Relaxed surfaces of TiSi2O6 (Pbcn)

Miller indices refer to the conventional cell with roughly a = 9.0 Å, b = 8.7 Å, c = 5.3 Å. A slab's termination, or an adsorbate's site, needn't be the most stable one. Unless it was free, the lattice is the bulk crystal's, which may come from another functional.

A (110) slab (48 O, 16 Si and 8 Ti atoms), relaxed in r2SCAN:
72
Lattice="5.2485 0 0 0 12.5473 0 0 0 26.7157" pbc="T T F"
O 3.623 5.491 7.193
O 4.25 11.765 7.193
O 3.514 2.602 7.423
O 4.359 8.876 7.423
Ti 3.657 0.807 7.987
Ti 4.215 7.081 7.987
Si 3.485 4.105 8.089
Si 4.388 10.378 8.089
O 2.053 0.199 8.525
O 0.571 6.473 8.525
O 2.1 4.268 8.917
O 0.524 10.542 8.917
O 4.751 4.136 9.109
O 3.121 10.41 9.109
Si 0.789 5.076 9.37
Si 1.835 11.35 9.37
O 4.614 0.798 9.511
O 3.258 7.071 9.511
O 0.831 5.477 10.947
O 1.793 11.751 10.947
Si 4.836 1.477 10.969
O 0.986 2.275 10.996
Si 3.036 7.75 10.969
O 1.638 8.548 10.996
O 3.595 2.479 11.201
O 4.278 8.753 11.201
Si 2.213 2.465 12.03
Si 0.411 8.738 12.03
O 4.914 0.36 12.182
O 2.958 6.634 12.182
Ti 1.338 5.574 12.674
Ti 1.286 11.848 12.674
O 2.021 3.874 12.798
O 0.603 10.148 12.798
O 2.296 1.161 13.032
O 0.328 7.435 13.032
O 4.921 5.113 13.684
O 2.952 11.386 13.684
O 4.646 2.399 13.917
O 3.227 8.673 13.917
Ti 3.963 0.699 14.041
Ti 3.91 6.973 14.041
O 2.29 5.914 14.534
O 0.334 12.187 14.534
Si 4.838 3.809 14.686
Si 3.035 10.083 14.686
O 0.971 3.795 15.515
O 1.653 10.068 15.515
O 3.61 3.999 15.72
Si 2.212 4.797 15.747
O 4.263 10.273 15.72
Si 0.412 11.071 15.747
O 3.455 0.797 15.769
O 4.417 7.07 15.769
O 1.99 5.476 17.204
O 0.634 11.75 17.204
Si 3.413 1.197 17.346
Si 4.46 7.471 17.346
O 2.127 2.137 17.606
O 0.497 8.411 17.606
O 4.724 2.006 17.798
O 3.149 8.279 17.798
O 4.677 6.074 18.191
O 3.195 12.348 18.191
Si 0.86 2.169 18.627
Si 1.764 8.443 18.627
Ti 1.033 5.467 18.729
Ti 1.591 11.74 18.729
O 0.89 3.672 19.293
O 1.734 9.945 19.293
O 0.999 0.782 19.523
O 1.625 7.056 19.523
